Relaxed structures from a DFT study of an adlayer of CH3CH(CH2)CH3 on Al/Ni-terminated NiAl(110)

They can include metastable forms and reference structures, such as a clean host or a free molecule. Learned potentials proposed many of the starting structures, and made any amorphous part.

A slab (Al32C28H63Ni32), relaxed in rev-vdW-DF2 with the first 32 atoms held:
155
Lattice="9.9787 0 0 -3.3262 9.408 0 0 0 25" pbc="T T F"
Ni 0 0 6
Al 2.495 0 6
Ni 4.989 0 6
Al 7.484 0 6
Al -0.832 2.352 6
Ni 1.663 2.352 6
Al 4.158 2.352 6
Ni 6.652 2.352 6
Ni -1.663 4.704 6
Al 0.832 4.704 6
Ni 3.326 4.704 6
Al 5.821 4.704 6
Al -2.495 7.056 6
Ni 0 7.056 6
Al 2.495 7.056 6
Ni 4.989 7.056 6
Al 0.832 1.176 8.037
Ni 3.326 1.176 8.037
Al 5.821 1.176 8.037
Ni 8.316 1.176 8.037
Ni 0 3.528 8.037
Al 2.495 3.528 8.037
Ni 4.989 3.528 8.037
Al 7.484 3.528 8.037
Al -0.832 5.88 8.037
Ni 1.663 5.88 8.037
Al 4.158 5.88 8.037
Ni 6.653 5.88 8.037
Ni -1.663 8.232 8.037
Al 0.832 8.232 8.037
Ni 3.326 8.232 8.037
Al 5.821 8.232 8.037
Al 2.523 0.023 10.014
Ni 5.007 0.008 10.049
Al 4.157 2.338 10.025
Ni 1.634 2.399 10.029
Ni 8.34 4.609 10.021
Ni 3.353 4.714 10.049
Al 2.554 7.037 10.034
Ni 5.03 7.013 10.033
Al -2.407 7.07 9.958
Ni 6.605 9.378 10.032
Ni 6.615 2.306 10.088
Al 9.107 2.29 10.119
Al 0.845 4.709 10.053
Al 5.79 4.671 10.095
Ni 0.141 7.147 10.093
Al 4.132 9.391 10.275
Ni 7.019 5.875 11.8
Ni -1.562 8.251 11.912
Al 0.878 1.169 11.958
Ni 3.342 1.2 11.98
Al -0.66 5.894 11.974
Ni 1.751 5.852 12.04
Al 5.95 8.057 12.023
Ni 4.941 3.09 12.131
Ni -0.011 3.515 12.087
Al 7.448 3.478 12.096
Al 2.545 3.565 12.087
Ni 3.31 7.825 12.058
Ni 5.868 0.813 12.181
Al 0.903 8.291 12.54
H 5.913 5.65 12.96
H 4.925 4.401 13.1
C 6.069 4.554 13.321
H 7.275 0.759 13.442
H 4.886 6.722 13.787
C 5.163 7.774 13.849
H -1.285 8.295 13.863
H 4.227 8.315 14.036
H 9.501 0.619 14.118
H 1.533 1.98 14.083
C -0.447 3.982 14.062
Al 4.834 1.776 14.22
H -1.47 4.346 14.189
H 0.18 4.878 14.18
C 6.805 1.333 14.297
H 7.367 2.273 14.3
Al 2.219 6.246 14.284
C -0.274 8.432 14.336
H 3.081 0.117 14.489
H -1.462 6.183 14.647
H 7.077 7.427 14.625
H 2.382 8.464 14.725
H 1.089 0.131 14.772
H 3.941 4.397 14.79
C 0.016 0.057 14.927
H 1.966 3.445 14.94
C 6.06 4.834 14.857
H 6.587 5.781 14.934
C 6.216 8.02 14.945
H 9.201 2.149 15.011
C 1.329 2.55 14.998
C -0.098 2.987 15.16
H 4.307 6.064 15.317
C 4.641 5.024 15.367
H 4.631 9.347 15.371
C 7.053 0.491 15.57
H 7.71 3.596 15.588
C -1.184 6.45 15.672
C -0.32 7.702 15.705
C 2.647 8.862 15.728
H 9.778 0.56 15.876
H 1.648 1.959 15.854
H 3.452 2.881 15.944
C 6.711 3.909 15.858
H 0.701 7.394 15.931
H 6.099 3.023 16.013
H 3.253 1.198 16.085
C 4.022 1.972 16.142
H 0.942 5.382 16.103
H -0.692 5.584 16.113
H 1.725 9.274 16.142
C 1.961 5.728 16.281
H -2.093 6.59 16.259
H 4.54 4.739 16.422
H 2.535 4.797 16.367
C 5.874 7.646 16.403
H 2.982 8.039 16.362
H 5.927 6.577 16.626
C -0.171 3.328 16.681
H 4.871 7.983 16.669
H -1.632 9.152 16.744
H 8.288 1.743 16.827
H 6.773 4.435 16.828
C 7.381 1.153 16.906
C -0.749 8.529 16.932
H -1.084 3.809 17.041
H 0.678 3.929 16.993
H 6.564 8.147 17.097
H -0.052 2.384 17.237
H 6.609 1.795 17.318
H 0.047 9.176 17.287
H 7.578 0.362 17.649
H 1.686 7.47 17.584
C 4.336 2.155 17.681
C 1.952 6.409 17.69
H 5.084 2.961 17.776
H -0.995 7.849 17.764
H 2.662 3.569 17.876
H 4.121 6.778 17.856
H 5.412 0.215 18.104
H -0.123 5.841 18.206
H 2.265 1.898 18.314
C 3.053 2.668 18.359
C 3.294 6.354 18.43
C 4.811 0.986 18.59
C 0.884 5.833 18.643
H 3.565 5.319 18.686
H 1.114 4.801 18.946
H 3.952 0.486 19.061
H 5.422 1.396 19.41
H 3.233 2.898 19.423
H 3.222 6.915 19.375
H 0.854 6.444 19.561

A slab (Al32C28H63Ni32), relaxed in rev-vdW-DF2 with the first 32 atoms held:
155
Lattice="9.9787 0 0 -3.3262 9.408 0 0 0 25" pbc="T T F"
Ni 0 0 6
Al 2.495 0 6
Ni 4.989 0 6
Al 7.484 0 6
Al -0.832 2.352 6
Ni 1.663 2.352 6
Al 4.158 2.352 6
Ni 6.652 2.352 6
Ni -1.663 4.704 6
Al 0.832 4.704 6
Ni 3.326 4.704 6
Al 5.821 4.704 6
Al -2.495 7.056 6
Ni 0 7.056 6
Al 2.495 7.056 6
Ni 4.989 7.056 6
Al 0.832 1.176 8.037
Ni 3.326 1.176 8.037
Al 5.821 1.176 8.037
Ni 8.316 1.176 8.037
Ni 0 3.528 8.037
Al 2.495 3.528 8.037
Ni 4.989 3.528 8.037
Al 7.484 3.528 8.037
Al -0.832 5.88 8.037
Ni 1.663 5.88 8.037
Al 4.158 5.88 8.037
Ni 6.653 5.88 8.037
Ni -1.663 8.232 8.037
Al 0.832 8.232 8.037
Ni 3.326 8.232 8.037
Al 5.821 8.232 8.037
Ni -1.661 4.755 9.943
Al 2.452 7.064 9.944
Ni 6.627 2.338 10.041
Al 5.822 4.705 9.988
Ni 4.933 7.029 10.033
Al 7.456 7.031 10.012
Al -0.819 9.383 10.042
Ni 0 0.004 10.092
Ni 5.022 0.057 10.076
Al 7.524 0.067 10.114
Ni 1.691 2.388 10.061
Al 4.164 2.42 10.057
Ni 3.29 4.752 10.137
Ni -0.062 6.977 10.06
Al 9.107 2.388 10.174
Al 0.78 4.642 10.222
Ni 3.264 8.139 11.816
Ni 3.358 1.241 11.901
Ni 7.639 3.542 11.916
Ni 5.114 3.692 11.941
Ni 6.647 5.752 11.892
Ni 1.78 5.987 11.942
Ni -1.675 8.078 11.927
Al 0.901 1.194 11.977
Al 5.782 8.063 12.017
Al 0.798 8.189 12.007
Al 5.801 1.247 12.181
Ni -0.724 5.448 12.168
Al 2.719 3.668 12.385
Al 4.14 6.055 12.808
H 7.676 0.716 13.516
H -2.083 8.389 13.636
H 0.633 2.961 13.709
H 3.215 1.47 13.79
C 0.484 1.873 13.827
H 5.433 3.514 13.817
C 6.79 8.197 13.785
C 6.766 1.194 13.94
H -0.69 9.205 13.93
H 6.366 9.202 13.899
H -0.591 1.713 14.008
H 7.074 2.268 14.006
Al -1.398 4.032 14.046
Al 0.645 6.095 13.991
H 6.951 5.598 14.074
C 2.7 0.745 14.474
C 2.771 3.91 14.499
H 2.786 7.104 14.51
H 2.799 5.002 14.621
H 4.303 7.866 14.594
C 5.225 3.92 14.838
H 5.177 5.005 14.759
H -1.528 6.267 14.788
C 3.828 6.898 14.798
C 1.324 1.216 14.936
H 1.8 3.599 14.894
C 7.377 6.11 14.963
H 0.798 0.284 15.069
H 4.014 2.28 15.106
C 6.731 7.441 15.114
H 3.051 8.958 15.208
H 3.384 0.553 15.305
C 3.927 3.334 15.339
H 5.691 7.26 15.342
C 6.651 0.597 15.353
H 6.105 3.647 15.436
H -0.144 7.832 15.424
H 5.393 9.398 15.388
H 1.53 7.629 15.74
H 8.442 1.693 15.758
H 7.251 5.497 15.849
C 0.586 7.079 15.766
C 8.061 0.683 15.909
H -0.235 3.17 16.054
C -1.083 3.853 16.088
H -0.614 4.837 16.197
H -1.617 8.449 16.198
H 4.676 0.805 16.293
C 3.765 6.553 16.34
C 5.709 1.143 16.411
C 1.312 1.726 16.379
H 2.979 5.789 16.39
C -2.633 8.093 16.368
H 5.716 2.224 16.453
H 1.562 2.774 16.531
H 5.561 5.263 16.625
H 0.331 1.549 16.816
H 6.754 8.918 16.773
C 3.779 3.381 16.891
H 8.121 0.473 16.979
H 2.017 1.131 16.976
H 2.444 8.229 17.045
H 7.177 3 17.147
C 4.97 6.023 17.121
H -0.844 6.355 17.147
H 3.042 4.111 17.237
C 0.185 6.723 17.222
H -2.559 7.349 17.167
H 3.483 2.406 17.287
H 1.032 4.7 17.334
C 3.346 7.685 17.299
H 6.03 0.799 17.405
C 8.09 3.548 17.414
H 4.726 3.622 17.38
H 5.62 6.851 17.411
H 4.166 8.393 17.41
H 7.256 5.597 17.69
H -0.279 8.841 17.675
C 0.971 5.616 17.933
H 9.024 1.641 18.117
H 4.61 5.591 18.066
H 1.985 5.923 18.198
C 0.106 7.94 18.171
C 7.644 4.756 18.26
H 3.198 7.261 18.303
C 8.842 2.669 18.439
H 1.082 8.195 18.603
H -0.168 3.116 18.707
H 6.843 4.438 18.946
H -1.51 5.127 18.884
H 0.471 5.359 18.88
H -0.572 7.713 19.012
H 8.241 2.608 19.361

A slab (Al32C28H63Ni32), relaxed in rev-vdW-DF2 with the first 32 atoms held:
155
Lattice="9.9787 0 0 -3.3262 9.408 0 0 0 25" pbc="T T F"
Ni 0 0 6
Al 2.495 0 6
Ni 4.989 0 6
Al 7.484 0 6
Al -0.832 2.352 6
Ni 1.663 2.352 6
Al 4.158 2.352 6
Ni 6.652 2.352 6
Ni -1.663 4.704 6
Al 0.832 4.704 6
Ni 3.326 4.704 6
Al 5.821 4.704 6
Al -2.495 7.056 6
Ni 0 7.056 6
Al 2.495 7.056 6
Ni 4.989 7.056 6
Al 0.832 1.176 8.037
Ni 3.326 1.176 8.037
Al 5.821 1.176 8.037
Ni 8.316 1.176 8.037
Ni 0 3.528 8.037
Al 2.495 3.528 8.037
Ni 4.989 3.528 8.037
Al 7.484 3.528 8.037
Al -0.832 5.88 8.037
Ni 1.663 5.88 8.037
Al 4.158 5.88 8.037
Ni 6.653 5.88 8.037
Ni -1.663 8.232 8.037
Al 0.832 8.232 8.037
Ni 3.326 8.232 8.037
Al 5.821 8.232 8.037
Ni -0.011 7.034 9.944
Ni 1.665 2.289 10.046
Al 4.156 2.316 10.015
Al 0.829 4.674 10.003
Al 2.516 7.047 10.037
Al -2.49 7.098 10.016
Ni 1.691 9.394 10.026
Ni 0.003 0.004 10.09
Al 2.496 0.001 10.063
Al 7.519 0.009 10.075
Al -0.82 2.335 10.063
Ni 6.684 2.382 10.127
Ni 3.338 4.718 10.052
Al 5.835 4.743 10.057
Ni 8.307 4.683 10.05
Ni 4.996 7.076 10.14
Ni 4.956 3.525 11.829
Ni 0.016 3.502 11.939
Ni 1.604 5.858 11.887
Ni 6.672 6.07 11.915
Ni 3.314 1.159 12.018
Ni 8.447 1.15 12.023
Al 2.443 3.519 12.035
Al -0.843 5.927 12.032
Al 0.772 8.17 11.982
Ni 3.37 8.199 11.95
Ni -1.722 8.299 11.989
Al 5.844 1.119 12.073
Al 7.481 3.613 12.268
Al 4.094 5.775 12.365
Al 5.837 8.242 12.889
Al 0.999 1.235 13.052
C 4.718 1.282 13.814
H 8.042 1.446 13.767
H 3.635 1.6 13.793
H 2.765 8.184 13.772
H 5.173 2.222 14.149
C 7.007 3.912 14.266
H 5.926 4.095 14.269
H -0.671 4.837 14.443
C 4.096 5.677 14.421
H -0.767 7.42 14.428
H -0.638 2.455 14.531
H 3.686 6.69 14.456
H 7.444 4.881 14.559
H 0.982 5.372 14.615
H 5.165 5.796 14.641
H 0.671 8.874 14.641
C 8.422 1.892 14.733
C 2.769 8.76 14.736
H 6.997 7.361 14.827
H 3.676 9.366 14.761
C 4.831 0.158 14.855
H 2.245 2.357 14.996
C 6.232 8.145 14.971
H 2.35 0.61 15.093
C 1.639 1.445 15.14
H 2.591 4.267 15.112
H -3.154 9.061 15.107
C 0.095 5.074 15.193
C 7.343 2.794 15.268
H 8.652 1.036 15.368
H 6.445 2.176 15.374
C 3.418 4.858 15.541
C -0.723 7.33 15.517
H 2.819 8.021 15.538
H 4.666 3.071 15.593
H 0.325 4.137 15.7
H 4.572 7.228 15.927
C -0.347 6.191 16.1
H -1.007 8.201 16.089
C 4.383 3.908 16.23
C 4.694 0.575 16.328
H 2.076 6.458 16.283
C 5.45 7.767 16.266
H 3.839 1.233 16.497
H -0.069 1.539 16.521
H 5.287 4.448 16.517
H 6.689 5.976 16.499
C 1.024 1.505 16.589
C 2.832 5.754 16.648
H 7.559 0.154 16.719
H 5.593 1.092 16.693
C 7.712 3.221 16.696
H -1.266 3.659 16.745
H 1.505 3.64 16.832
H 1.246 9.078 16.947
H 3.946 3.49 17.145
H 7.003 3.947 17.111
C 6.23 6.752 17.125
H -2.323 8.784 17.134
H 3.618 6.319 17.16
C 4.898 8.846 17.21
H 7.71 2.342 17.36
C 1.43 2.729 17.418
H 2.368 5.138 17.426
C 1.368 0.329 17.509
C -0.371 6.047 17.599
H 9 0 17.739
H 2.451 0.258 17.675
H 7.036 7.215 17.706
H 2.405 2.564 17.901
H -1.26 5.486 17.928
H 5.56 6.266 17.855
H 0.501 5.508 17.989
H 4.29 8.347 17.987
H -0.411 7.034 18.084
H 0.697 2.897 18.224
H 0.907 0.492 18.498
H 5.529 2.236 18.741
H 6.944 4.254 19.543
H 8.012 1.893 19.551
C 5.225 2.066 19.786
H 5.029 0.989 19.908
H 4.277 2.604 19.948
C 7.605 1.752 20.566
C 6.569 4.051 20.56
H 7.434 0.673 20.708
C 6.313 2.553 20.746
H 5.647 4.636 20.698
H 8.378 2.072 21.282
H 7.319 4.424 21.274
H 5.954 2.393 21.78

A slab (Al32C28H63Ni32), relaxed in rev-vdW-DF2 with the first 32 atoms held:
155
Lattice="9.9787 0 0 -3.3262 9.408 0 0 0 25" pbc="T T F"
Ni 0 0 6
Al 2.495 0 6
Ni 4.989 0 6
Al 7.484 0 6
Al -0.832 2.352 6
Ni 1.663 2.352 6
Al 4.158 2.352 6
Ni 6.652 2.352 6
Ni -1.663 4.704 6
Al 0.832 4.704 6
Ni 3.326 4.704 6
Al 5.821 4.704 6
Al -2.495 7.056 6
Ni 0 7.056 6
Al 2.495 7.056 6
Ni 4.989 7.056 6
Al 0.832 1.176 8.037
Ni 3.326 1.176 8.037
Al 5.821 1.176 8.037
Ni 8.316 1.176 8.037
Ni 0 3.528 8.037
Al 2.495 3.528 8.037
Ni 4.989 3.528 8.037
Al 7.484 3.528 8.037
Al -0.832 5.88 8.037
Ni 1.663 5.88 8.037
Al 4.158 5.88 8.037
Ni 6.653 5.88 8.037
Ni -1.663 8.232 8.037
Al 0.832 8.232 8.037
Ni 3.326 8.232 8.037
Al 5.821 8.232 8.037
Al 7.497 0.021 10.035
Al 4.16 2.349 10.035
Al 0.836 4.686 10.016
Al 5.891 4.73 10.04
Al -2.49 7.042 10.049
Ni -0.005 6.997 10.023
Al 2.494 7.059 9.983
Al -0.841 9.364 9.988
Ni 9.969 0 10.132
Ni 5.004 0.055 10.08
Ni 1.608 2.254 10.053
Al -0.829 2.388 10.053
Ni 6.643 2.353 10.114
Ni -1.623 4.701 10.133
Ni 3.386 4.755 10.059
Ni 4.991 7.049 10.088
Al 2.462 3.512 11.849
Ni 3.287 8.227 11.833
Ni 3.192 1.102 11.873
Ni 8.275 1.314 11.904
Ni 5.143 3.55 11.885
Ni 1.613 5.96 11.884
Ni -1.643 8.212 11.934
Ni -0.104 3.657 12.022
Ni 6.86 5.812 12.016
Al 0.794 8.247 12.011
Al 5.792 8.149 12.135
Al 4.219 5.808 12.192
Al 5.859 1.062 12.433
Al 0.657 1.153 12.47
Al 7.489 3.564 12.963
Al -0.65 6.088 13.032
H 3.607 1.292 13.528
H 4.233 3.062 13.552
C 1.527 3.689 13.609
H 0.416 3.603 13.802
H 6.62 5.825 13.798
H 2.163 6.413 13.799
H 1.694 4.722 13.875
C 3.264 6.293 13.96
C 3.625 2.295 14.079
H 3.538 7.351 14.072
C 5.603 8.285 14.136
H 6.497 8.906 14.079
H -1.398 8.971 14.319
H 1.724 1.774 14.355
H 5.232 4.43 14.412
H 4.763 8.943 14.361
C 6.105 1.114 14.508
C 2.263 2.706 14.517
H -2.167 7.006 14.519
H 7.183 0.941 14.616
H 8.922 1.141 14.634
H 6.035 2.201 14.616
C 0.01 1.351 14.711
C 6.942 6.377 14.725
H 4.217 1.999 14.93
H 0.097 2.411 14.909
H 8.481 2.721 14.925
H 0.58 7.339 14.936
C 7.856 3.591 15.084
H -1.402 4.418 15.138
H 2.66 4.68 15.096
H 0.964 5.64 15.084
C 0.132 6.345 15.113
H 4.907 6.636 15.136
C 3.437 5.41 15.232
C 5.803 7.218 15.172
H 1.21 9.216 15.259
C 4.723 4.616 15.365
H 7.217 5.593 15.415
C -1.408 9.204 15.4
H 2.805 0.396 15.61
H 3.307 8.037 15.628
C 5.38 0.382 15.68
C 0.626 0.47 15.825
H 4.516 3.655 15.831
H 6.563 9.084 15.848
H -1.293 8.266 15.934
C 2.153 2.915 16.021
H 5.425 5.096 16.032
H 6.228 2.819 16.25
H 1.149 3.243 16.275
C 3.006 8.816 16.32
H 2.349 1.974 16.52
C 7.189 3.266 16.482
H 2.845 3.615 16.473
H -1.507 6.385 16.548
H 8.306 1.377 16.568
C 3.118 5.952 16.634
C -0.416 6.295 16.583
H 3.896 9.353 16.649
H 4.418 2.179 16.698
H 2.139 6.421 16.671
C 5.981 7.483 16.7
H -0.432 4.12 16.783
C 4.844 1.195 16.896
H 3.85 6.653 17.021
H 7.016 7.682 17.002
H 0.343 8.325 17.038
H 5.354 8.293 17.085
C 7.993 2.193 17.22
H 5.682 6.58 17.24
H 2.561 8.354 17.207
C -0.099 5.001 17.328
H 3.117 5.106 17.341
H 7.163 5.35 17.326
H 4.056 0.622 17.405
C 0.703 0.837 17.352
H 0.976 4.917 17.513
C 0.066 7.407 17.548
H 5.637 1.337 17.638
H 0.652 1.893 17.61
C 6.891 4.326 17.579
H 8.89 2.628 17.664
H 1.647 0.454 17.771
H -0.105 0.341 17.907
H 5.824 4.321 17.854
H 7.417 1.772 18.06
H 0.933 7.078 18.138
H -0.595 5.005 18.31
H -0.732 7.647 18.271
H 7.443 4.085 18.498

A slab (Al32C32H72Ni32), relaxed in rev-vdW-DF2 with the first 32 atoms held:
168
Lattice="9.9787 0 0 -3.3262 9.408 0 0 0 25" pbc="T T F"
Ni 0 0 6
Al 2.495 0 6
Ni 4.989 0 6
Al 7.484 0 6
Al -0.832 2.352 6
Ni 1.663 2.352 6
Al 4.158 2.352 6
Ni 6.652 2.352 6
Ni -1.663 4.704 6
Al 0.832 4.704 6
Ni 3.326 4.704 6
Al 5.821 4.704 6
Al -2.495 7.056 6
Ni 0 7.056 6
Al 2.495 7.056 6
Ni 4.989 7.056 6
Al 0.832 1.176 8.037
Ni 3.326 1.176 8.037
Al 5.821 1.176 8.037
Ni 8.316 1.176 8.037
Ni 0 3.528 8.037
Al 2.495 3.528 8.037
Ni 4.989 3.528 8.037
Al 7.484 3.528 8.037
Al -0.832 5.88 8.037
Ni 1.663 5.88 8.037
Al 4.158 5.88 8.037
Ni 6.653 5.88 8.037
Ni -1.663 8.232 8.037
Al 0.832 8.232 8.037
Ni 3.326 8.232 8.037
Al 5.821 8.232 8.037
Al 4.16 2.343 10
Al 9.133 2.352 9.973
Al 0.84 4.696 10.014
Al 5.863 4.7 10.02
Al -2.478 7.052 10.017
Al 2.496 7.071 9.951
Al -0.81 9.387 10.028
Al 4.158 9.399 10.024
Ni 1.64 2.285 10.075
Ni 3.373 4.74 10.083
Ni 0.002 7.04 10.121
Ni 4.996 7.037 10.077
Ni -3.309 9.406 10.119
Ni 4.992 0.01 10.15
Ni 6.641 2.332 10.159
Ni -1.641 4.71 10.153
Ni 8.328 1.23 11.841
Ni -0.077 3.486 11.838
Ni 1.671 6.006 11.81
Ni 3.238 8.19 11.845
Ni 3.416 1.102 11.896
Ni 5.061 3.506 11.857
Ni 6.765 5.827 11.901
Ni -1.576 8.189 11.899
Al 2.46 3.521 11.952
Al 5.791 8.182 12.093
Al 4.198 5.893 12.221
Al 0.845 1.184 12.306
Al 5.999 0.987 12.614
Al 7.461 3.462 12.605
Al -0.676 5.746 12.586
Al 0.796 8.19 12.682
H 3.283 1.281 13.572
H 4.413 2.775 13.559
H 6.834 6.107 13.745
H 5.127 4.49 13.806
H 2.595 4.818 13.849
C 2.108 3.855 13.875
H 6.552 9.184 13.911
H -2.065 7.488 14.003
H 1.063 4.108 14.05
H 2.474 6.53 14.114
C 5.714 8.51 14.065
H -1.391 9.281 14.097
H 9.066 1.553 14.175
C 3.774 2.112 14.17
C 3.567 6.459 14.155
C 0.172 1.664 14.294
H 3.87 7.5 14.266
H 4.845 9.133 14.27
H 0.303 2.736 14.377
H 7.791 4.803 14.521
C 7.241 6.8 14.531
H 7.515 1.349 14.648
H 6.114 2.279 14.564
H -1.149 3.479 14.568
H 0.977 6.007 14.565
H -0.42 6.97 14.592
H 4.29 0.127 14.656
C 6.428 1.251 14.729
C 7.779 3.742 14.679
C -0.106 5.939 14.686
H 2.173 8.332 14.705
C 1.097 8.483 14.805
H 4.428 1.623 14.878
C 2.686 2.857 14.852
C 5.131 4.659 14.899
H 1.888 2.149 14.951
H 6.065 5.141 15.117
C 6.111 7.531 15.145
C 1.854 0.037 15.182
H 5.19 3.677 15.35
C 3.967 5.501 15.333
H -2.17 6.234 15.259
H 5.294 6.848 15.251
H 3.113 4.851 15.398
H 2.75 0.547 15.502
C 0.637 0.833 15.558
H -1.436 8.469 15.643
H 9.789 0.156 15.659
H 0.793 3.573 15.98
H -1.189 4.662 15.988
H 4.034 8.398 15.958
H 5.293 0.086 16.144
H 9.108 2.148 16.143
H 6.585 2.659 16.077
C -0.379 5.344 16.123
H 2.34 6.738 16.068
C 6.142 0.731 16.212
C 7.374 3.369 16.164
H 1.722 5.034 16.249
H -0.142 7.385 16.157
C 3.146 2.99 16.332
C 0.689 8.045 16.276
H 8.238 0.454 16.357
H 4.119 3.435 16.48
C 0.807 4.52 16.505
C 6.458 7.824 16.644
C 4.005 9.303 16.561
H 3.225 1.961 16.671
C 4.149 5.932 16.825
H -2.532 8.225 16.827
C 8.512 2.678 16.864
C 1.838 7.279 16.852
H 2.48 3.472 17.034
H 6.902 5.381 16.957
H 4.132 6.994 17.018
C 0.827 1.291 17.051
H 0.904 2.349 17.246
C 6.803 4.334 17.211
H 5.087 5.58 17.213
H 6.409 6.875 17.173
H 5.767 8.462 17.178
H 3.626 0.599 17.34
H 2.537 7.962 17.318
H -0.834 3.379 17.4
H 5.757 4.103 17.4
C -0.821 6.055 17.444
H -1.671 6.723 17.361
H 1.726 0.843 17.457
C 5.794 1.503 17.535
H 4.936 2.167 17.488
H 3.374 5.472 17.45
C 0.215 8.934 17.461
H 8.185 1.974 17.628
H 0.835 4.318 17.588
H 1.565 6.583 17.646
H 4.016 9.025 17.627
H 0.003 0.913 17.666
H -0.82 8.7 17.723
H 6.603 2.052 18.006
H -0.042 6.578 17.989
H -1.123 5.242 18.114
H 7.303 4.192 18.178
H 5.541 0.711 18.25
H 0.804 8.688 18.357

A slab (Al32C32H72Ni32), relaxed in rev-vdW-DF2 with the first 32 atoms held:
168
Lattice="9.9787 0 0 -3.3262 9.408 0 0 0 25" pbc="T T F"
Ni 0 0 6
Al 2.495 0 6
Ni 4.989 0 6
Al 7.484 0 6
Al -0.832 2.352 6
Ni 1.663 2.352 6
Al 4.158 2.352 6
Ni 6.652 2.352 6
Ni -1.663 4.704 6
Al 0.832 4.704 6
Ni 3.326 4.704 6
Al 5.821 4.704 6
Al -2.495 7.056 6
Ni 0 7.056 6
Al 2.495 7.056 6
Ni 4.989 7.056 6
Al 0.832 1.176 8.037
Ni 3.326 1.176 8.037
Al 5.821 1.176 8.037
Ni 8.316 1.176 8.037
Ni 0 3.528 8.037
Al 2.495 3.528 8.037
Ni 4.989 3.528 8.037
Al 7.484 3.528 8.037
Al -0.832 5.88 8.037
Ni 1.663 5.88 8.037
Al 4.158 5.88 8.037
Ni 6.653 5.88 8.037
Ni -1.663 8.232 8.037
Al 0.832 8.232 8.037
Ni 3.326 8.232 8.037
Al 5.821 8.232 8.037
Al 4.158 2.342 9.999
Al 9.131 2.35 9.974
Al 0.84 4.696 10.014
Al 5.864 4.701 10.019
Al -2.478 7.052 10.016
Al 2.497 7.071 9.95
Al -0.811 9.386 10.029
Al 4.156 9.399 10.023
Ni 1.638 2.281 10.075
Ni 3.374 4.741 10.081
Ni 0.002 7.04 10.122
Ni 4.997 7.04 10.077
Ni -3.311 9.404 10.119
Ni 4.99 0.009 10.152
Ni 6.639 2.331 10.161
Ni -1.64 4.709 10.154
Ni 8.325 1.226 11.843
Ni -0.077 3.484 11.838
Ni 1.67 6.007 11.809
Ni 3.238 8.191 11.845
Ni 3.414 1.103 11.9
Al 2.458 3.521 11.947
Ni 5.057 3.508 11.853
Ni 6.765 5.83 11.899
Ni -1.58 8.187 11.9
Al 5.791 8.18 12.1
Al 4.198 5.894 12.215
Al 0.84 1.18 12.309
Al 5.993 0.985 12.612
Al 7.457 3.461 12.595
Al -0.679 5.747 12.584
Al 0.792 8.189 12.681
H 4.395 2.752 13.543
H 3.257 1.261 13.574
H 6.841 6.115 13.75
H 5.075 4.459 13.783
H 2.575 4.817 13.846
C 2.096 3.85 13.868
H 6.551 9.175 13.92
H 1.049 4.096 14.042
H -2.062 7.49 14.025
H 2.468 6.533 14.105
C 3.561 6.458 14.147
C 5.712 8.503 14.075
H -1.399 9.274 14.111
H 9.058 1.543 14.178
C 3.756 2.096 14.16
C 0.164 1.657 14.3
H 3.868 7.497 14.263
H 4.844 9.128 14.278
H 0.291 2.729 14.381
H 7.794 4.801 14.51
C 7.243 6.799 14.545
H 7.501 1.347 14.646
H 6.099 2.276 14.557
H -1.155 3.471 14.555
H 0.976 5.998 14.562
H -0.418 6.966 14.591
H 4.278 0.12 14.659
C 6.415 1.248 14.727
C 7.773 3.739 14.666
C -0.107 5.934 14.684
H 2.166 8.33 14.709
C 2.675 2.851 14.845
C 1.09 8.478 14.809
H 4.413 1.611 14.868
H 1.874 2.148 14.948
C 5.11 4.646 14.874
H 6.051 5.133 15.053
C 1.846 0.036 15.195
C 6.108 7.524 15.157
H 5.185 3.671 15.338
C 3.956 5.495 15.321
H -2.172 6.227 15.271
H 5.294 6.837 15.26
H 3.098 4.851 15.388
H 2.741 0.547 15.514
C 0.628 0.831 15.567
H 9.78 0.153 15.669
H -1.445 8.47 15.662
H 0.788 3.565 15.981
H -1.191 4.654 15.978
H 4.022 8.402 15.957
H 5.279 0.089 16.148
H 9.109 2.156 16.146
H 6.582 2.655 16.064
C -0.383 5.337 16.118
H 2.323 6.725 16.065
C 6.128 0.734 16.213
C 7.368 3.369 16.15
H -0.153 7.383 16.16
C 3.14 2.985 16.322
H 1.718 5.026 16.25
C 0.68 8.04 16.279
H 8.224 0.458 16.36
H 4.116 3.425 16.465
C 0.801 4.513 16.504
C 3.991 9.306 16.562
H 3.216 1.955 16.662
C 6.446 7.824 16.658
C 4.142 5.928 16.811
H -2.546 8.229 16.844
C 8.503 2.683 16.861
H 6.881 5.384 16.912
C 1.828 7.269 16.851
H 2.479 3.47 17.026
H 4.116 6.99 17.001
C 0.817 1.29 17.06
C 6.787 4.341 17.181
H 5.085 5.587 17.197
H 6.397 6.88 17.194
H 5.751 8.464 17.183
H 3.616 0.595 17.345
H 0.904 2.348 17.255
H 2.532 7.952 17.311
H -0.851 3.385 17.405
H 5.742 4.104 17.369
H 3.374 5.461 17.44
C -0.831 6.047 17.437
H -1.681 6.716 17.351
H 1.71 0.833 17.47
C 5.783 1.51 17.534
H 4.921 2.169 17.489
C 0.212 8.93 17.467
H 8.171 1.977 17.62
H 0.827 4.312 17.588
H 1.557 6.577 17.649
H 4.001 9.027 17.628
H -0.012 0.92 17.673
H -0.819 8.69 17.737
H 6.59 2.066 17.999
H -0.054 6.57 17.986
H -1.137 5.234 18.106
H 7.282 4.216 18.154
H 5.537 0.72 18.254
H 0.81 8.687 18.359
